Relaxed point defects in TaON (P21/c)

Each is one defect in a periodic cell, named by the atoms that it adds and removes. Nearby atoms may have rearranged, and its site needn't be the most stable one. Unless it was free, the lattice is the bulk crystal's, which may come from another functional.

One interstitial Cu atom (CuN32O32Ta32, charge +3), loosely relaxed in r2SCAN:
97
Lattice="-1.7299 0 10.2272 9.0779 0 5.1073 -0.8649 10.0696 5.1136" pbc="T T T"
Ta 0.63 0.246 1.513
N -0.146 3.767 2.669
O 1.591 0.888 3.327
Ta 0.347 2.305 4.023
O 2.067 3.417 4.333
N 3.875 1.267 4.929
N -0.6 3.823 5.222
N 4.383 3.834 5.224
N -0.617 8.866 5.236
O 1.197 1.641 5.883
O 6.147 1.684 5.913
O 1.206 6.693 5.898
Ta 2.891 2.77 6.2
Ta 7.872 2.783 6.227
Ta 2.948 7.693 6.202
Ta 4.935 0.231 6.54
Ta -0.089 0.248 6.573
Ta -0.068 5.278 6.57
Ta 4.932 5.265 6.579
O 1.646 4.169 6.883
O 6.613 4.18 6.904
O 1.531 9.142 6.94
N 3.434 1.283 7.522
N 8.315 1.325 7.596
N 3.437 6.31 7.569
N 3.95 3.742 7.777
N -1.021 3.76 7.769
N -1.068 8.798 7.795
N 3.911 8.789 7.76
O 0.758 0.908 8.427
O 0.763 5.933 8.446
O 5.693 0.878 8.468
O 5.729 5.921 8.469
Ta 2.464 4.829 8.762
Ta 7.447 4.829 8.781
Ta 2.433 9.82 8.818
Ta -0.537 2.306 9.105
Ta 4.477 2.33 9.118
Ta -0.517 7.331 9.132
Ta 4.476 7.34 9.115
O 6.168 3.395 9.434
O 1.196 8.434 9.45
O 6.162 8.447 9.445
O 1.192 3.433 9.453
N 2.892 1.222 10.065
N 7.944 1.245 10.141
N 3.001 6.274 10.116
N 7.962 6.288 10.131
N -1.461 3.832 10.328
N 3.515 3.827 10.331
N -1.46 8.854 10.347
N 3.505 8.859 10.321
Cu 1.59 0.275 11.009
O 0.221 1.715 11.022
O 5.268 1.652 10.997
O 0.326 6.672 11.003
O 5.289 6.698 11.017
Ta 7.008 2.76 11.332
Ta 2.003 2.895 11.308
Ta 2.046 7.744 11.312
Ta 6.993 7.781 11.334
Ta 4.134 0.191 11.665
Ta -0.955 5.288 11.689
Ta 4.066 5.286 11.681
O 0.762 4.203 12.016
O 5.736 4.157 12.009
O 0.765 9.166 11.99
O 5.74 9.219 12
N 2.455 1.239 12.501
N 7.49 1.297 12.684
N 2.566 6.297 12.683
N 7.529 6.335 12.683
N 3.115 8.742 12.839
N 3.073 3.714 12.901
N -1.896 8.803 12.908
O 4.807 0.895 13.563
O 4.874 5.913 13.563
O -0.094 5.966 13.58
Ta 1.649 9.811 13.725
Ta 1.587 4.829 13.907
Ta 6.589 4.833 13.884
Ta 6.538 9.855 13.921
Ta 3.627 7.317 14.228
Ta 3.651 2.348 14.27
Ta -1.38 7.352 14.252
O 5.303 3.43 14.586
O 5.307 8.434 14.565
O 0.332 8.519 14.611
N 7.038 1.255 15.241
N 2.137 6.277 15.241
N 7.086 6.284 15.24
N 2.681 8.858 15.409
O 4.433 6.687 16.126
Ta 6.16 7.774 16.452
O 4.88 9.181 17.134
N 6.66 6.338 17.806
Ta 5.7 9.854 19.02

One interstitial Cu atom (CuN32O32Ta32, charge +2, atomic moments summing to 0.9 μB), loosely relaxed in r2SCAN:
97
Lattice="-1.7299 0 10.2272 9.0779 0 5.1073 -0.8649 10.0696 5.1136" pbc="T T T"
Ta 0.637 0.239 1.515
N -0.155 3.763 2.664
O 1.589 0.881 3.336
Ta 0.347 2.308 4.023
O 2.067 3.41 4.328
N 3.862 1.251 4.969
N -0.599 3.82 5.222
N 4.379 3.821 5.216
N -0.616 8.861 5.235
O 1.191 1.647 5.896
O 6.148 1.675 5.89
O 1.2 6.686 5.897
Ta 2.893 2.76 6.205
Ta 7.862 2.775 6.213
Ta 2.94 7.704 6.202
Ta 4.924 0.24 6.537
Ta -0.084 0.243 6.574
Ta -0.071 5.277 6.57
Ta 4.921 5.259 6.57
O 1.64 4.168 6.887
O 6.61 4.175 6.891
O 1.534 9.131 6.938
N 3.438 1.291 7.535
N 8.318 1.324 7.591
N 3.431 6.312 7.566
N 3.945 3.746 7.774
N -1.026 3.76 7.773
N -1.072 8.798 7.796
N 3.912 8.792 7.759
O 0.765 0.901 8.453
O 5.701 0.878 8.46
O 0.758 5.929 8.45
O 5.726 5.918 8.461
Ta 2.461 4.825 8.765
Ta 7.44 4.824 8.778
Ta 2.441 9.833 8.82
Ta -0.53 2.313 9.113
Ta 4.468 2.317 9.113
Ta -0.518 7.332 9.133
Ta 4.471 7.34 9.11
O 6.171 3.394 9.429
O 1.194 8.435 9.449
O 6.167 8.441 9.435
O 1.199 3.421 9.46
N 2.946 1.23 10.097
N 7.95 1.241 10.139
N 2.994 6.277 10.115
N 7.96 6.281 10.127
N -1.467 3.828 10.327
N 3.521 3.833 10.328
N -1.463 8.854 10.347
N 3.508 8.854 10.318
Cu 1.559 0.301 10.992
O 5.282 1.658 11
O 0.319 6.68 11.007
O 5.288 6.7 11.01
O 0.222 1.732 11.053
Ta 7.005 2.758 11.33
Ta 2.033 2.886 11.335
Ta 2.042 7.755 11.313
Ta 6.991 7.78 11.332
Ta 4.109 0.213 11.674
Ta -0.955 5.284 11.687
Ta 4.056 5.29 11.679
O 0.769 4.207 12.013
O 5.741 4.168 11.998
O 0.774 9.184 11.99
O 5.741 9.217 11.991
N 2.5 1.276 12.584
N 7.507 1.3 12.685
N 2.558 6.316 12.682
N 7.528 6.336 12.681
N 3.115 8.754 12.842
N 3.081 3.754 12.896
N -1.892 8.8 12.906
O 4.834 0.887 13.562
O 4.872 5.923 13.56
O -0.104 5.95 13.576
Ta 1.66 9.826 13.749
Ta 1.59 4.828 13.902
Ta 6.575 4.824 13.883
Ta 6.537 9.856 13.917
Ta 3.612 2.315 14.234
Ta -1.377 7.347 14.248
Ta 3.618 7.323 14.229
O 5.298 3.414 14.559
O 5.306 8.433 14.56
O 0.347 8.48 14.584
N 7.054 1.249 15.24
N 2.132 6.273 15.24
N 7.084 6.279 15.238
N 2.679 8.856 15.413
O 4.43 6.684 16.124
Ta 6.152 7.778 16.45
O 4.884 9.19 17.123
N 6.658 6.338 17.802
Ta 5.703 9.854 19.014

One interstitial Cu atom (CuN64O64Ta64, charge +1), loosely relaxed in r2SCAN:
193
Lattice="-8.213 0 -10.2209 9.9429 -10.0696 -0.0063 -9.9429 -10.0696 0.0063" pbc="T T T"
N -7.958 -16.325 -10.12
N -12.86 -11.333 -10.142
N -7.947 -11.296 -10.113
N -2.983 -11.298 -10.121
N -12.907 -6.252 -10.109
N -7.957 -6.262 -10.115
N -2.981 -6.269 -10.119
N -7.965 -1.227 -10.107
Cu -14.941 -9.734 -9.471
O -6.155 -3.416 -9.46
O -6.285 -18.376 -9.365
O -11.131 -13.478 -9.436
O -6.175 -13.458 -9.434
O -1.197 -13.456 -9.444
O -11.146 -8.429 -9.439
O -6.176 -8.425 -9.436
O -1.206 -8.424 -9.439
Ta -9.443 -17.384 -9.123
Ta -14.365 -12.406 -9.135
Ta -9.424 -12.365 -9.12
Ta -4.463 -12.356 -9.119
Ta -9.429 -7.325 -9.115
Ta -4.463 -7.326 -9.119
Ta -14.383 -7.212 -9.086
Ta -9.441 -2.296 -9.117
Ta -7.442 -14.866 -8.768
Ta -2.444 -14.854 -8.767
Ta -12.367 -9.865 -8.762
Ta -7.433 -9.84 -8.767
Ta -2.464 -9.842 -8.775
Ta -7.428 -4.806 -8.77
Ta -2.452 -4.82 -8.771
Ta 2.382 -9.852 -8.722
O -5.719 -10.94 -8.453
O -0.756 -10.944 -8.452
O -10.69 -15.98 -8.444
O -5.705 -15.931 -8.444
O -10.687 -10.954 -8.444
O -10.688 -5.906 -8.448
O -5.72 -5.91 -8.446
O -5.812 -0.984 -8.398
N -8.911 -13.814 -7.767
N -3.934 -13.809 -7.769
N -13.892 -8.76 -7.777
N -8.916 -8.78 -7.764
N -3.942 -8.778 -7.774
N 0.975 -8.766 -7.755
N -3.927 -3.751 -7.774
N -8.906 -3.743 -7.768
N -8.38 -16.395 -7.563
N -3.401 -16.367 -7.551
N -13.377 -11.351 -7.555
N -8.385 -11.358 -7.556
N -3.414 -11.355 -7.568
N 1.519 -11.353 -7.55
N -8.382 -6.324 -7.558
N -3.415 -6.322 -7.561
O -6.609 -14.224 -6.875
O -1.625 -14.217 -6.886
O -11.583 -9.198 -6.879
O -6.608 -9.192 -6.878
O -1.65 -9.199 -6.874
O 3.32 -9.211 -6.891
O -1.63 -4.16 -6.88
O -6.602 -4.15 -6.882
Ta -9.86 -15.331 -6.554
Ta -9.859 -10.296 -6.552
Ta -4.893 -10.292 -6.568
Ta -9.861 -5.263 -6.56
Ta -4.895 -5.261 -6.561
Ta -4.896 -15.316 -6.548
Ta -14.84 -10.309 -6.511
Ta 0.048 -10.295 -6.54
Ta -2.892 -17.845 -6.212
Ta -7.866 -12.809 -6.208
Ta -2.893 -12.807 -6.217
Ta 2.072 -12.817 -6.21
Ta -7.865 -7.779 -6.209
Ta -2.896 -7.773 -6.217
Ta 2.074 -7.774 -6.211
Ta -2.887 -2.746 -6.216
O -6.149 -16.748 -5.9
O -11.126 -11.707 -5.888
O -6.15 -11.713 -5.898
O -1.189 -11.711 -5.888
O -11.125 -6.678 -5.892
O -6.154 -6.673 -5.888
O -1.178 -6.674 -5.897
O -6.16 -1.635 -5.874
N -4.372 -18.913 -5.215
N -9.344 -13.875 -5.209
N -4.369 -13.875 -5.215
N 0.602 -13.877 -5.218
N -9.344 -8.842 -5.206
N -4.371 -8.837 -5.219
N 0.599 -8.841 -5.207
N -4.367 -3.802 -5.219
N -3.846 -16.335 -5.003
N -8.815 -11.296 -4.996
N -3.842 -11.294 -5.022
N 1.119 -11.301 -5
N -8.819 -6.264 -5
N -3.849 -6.261 -5.003
N 1.131 -6.266 -5.008
N -3.847 -1.232 -4.997
O -2.067 -18.499 -4.333
O -7.032 -13.466 -4.326
O -2.067 -13.466 -4.325
O 2.907 -13.469 -4.33
O -7.036 -8.432 -4.319
O -2.061 -8.424 -4.329
O 2.908 -8.432 -4.333
O -2.065 -3.392 -4.327
Ta -5.327 -17.397 -4.004
Ta -10.295 -12.359 -3.999
Ta -5.312 -12.375 -4.024
Ta -0.353 -12.366 -4.001
Ta -10.296 -7.327 -4.004
Ta -5.325 -7.327 -4.008
Ta -0.351 -7.324 -4.005
Ta -5.327 -2.295 -3.997
Ta -3.321 -14.883 -3.654
Ta 1.649 -14.88 -3.661
Ta -3.308 -9.842 -3.678
Ta 1.646 -9.844 -3.656
Ta 6.619 -9.842 -3.659
Ta -3.321 -4.808 -3.66
Ta 1.648 -4.807 -3.66
Ta -8.301 -9.84 -3.649
O -6.585 -15.984 -3.339
O -1.61 -15.985 -3.341
O -6.575 -10.951 -3.347
O -11.556 -10.945 -3.33
O -1.602 -10.939 -3.346
O 3.358 -10.948 -3.339
O -6.582 -5.915 -3.331
O -1.612 -5.908 -3.341
N -4.803 -13.822 -2.66
N 0.174 -13.819 -2.659
N -4.791 -8.789 -2.668
N 0.168 -8.779 -2.657
N 5.138 -8.783 -2.666
N -4.805 -3.752 -2.66
N 0.168 -3.745 -2.659
N -9.778 -8.779 -2.65
N 0.696 -16.394 -2.451
N -4.241 -11.384 -2.486
N 5.663 -11.36 -2.455
N 0.691 -6.321 -2.45
N -4.281 -16.398 -2.449
N -9.247 -11.355 -2.44
N 0.694 -11.359 -2.447
N -4.274 -6.334 -2.445
O -2.487 -14.24 -1.771
O 2.477 -14.231 -1.772
O -7.462 -9.189 -1.752
O -2.499 -9.193 -1.772
O 2.471 -9.193 -1.772
O 7.442 -9.195 -1.779
O -2.502 -4.16 -1.769
O 2.473 -4.161 -1.781
Ta -5.759 -15.338 -1.452
Ta -0.783 -15.329 -1.453
Ta -5.706 -10.33 -1.538
Ta 4.182 -10.296 -1.454
Ta -5.753 -5.256 -1.453
Ta -0.789 -5.26 -1.452
Ta -10.735 -10.3 -1.444
Ta -0.782 -10.294 -1.449
Ta 1.196 -17.833 -1.11
Ta -3.739 -12.826 -1.106
Ta 1.218 -12.812 -1.102
Ta 6.18 -12.81 -1.112
Ta -3.752 -7.781 -1.102
Ta 1.211 -7.778 -1.103
Ta 6.181 -7.781 -1.107
Ta 1.214 -2.748 -1.105
O -2.05 -16.741 -0.782
O -6.995 -11.732 -0.8
O -2.03 -11.719 -0.792
O 2.926 -11.711 -0.786
O -7.012 -6.67 -0.758
O -2.051 -6.683 -0.79
O 2.923 -6.675 -0.786
O -2.051 -1.643 -0.785
N -0.289 -18.91 -0.102
N -5.225 -13.889 -0.101
N -0.264 -13.872 -0.105
N 4.707 -13.874 -0.107
N -5.242 -8.861 -0.106
N -0.269 -8.839 -0.101
N 4.701 -8.841 -0.109
N -0.266 -3.805 -0.104
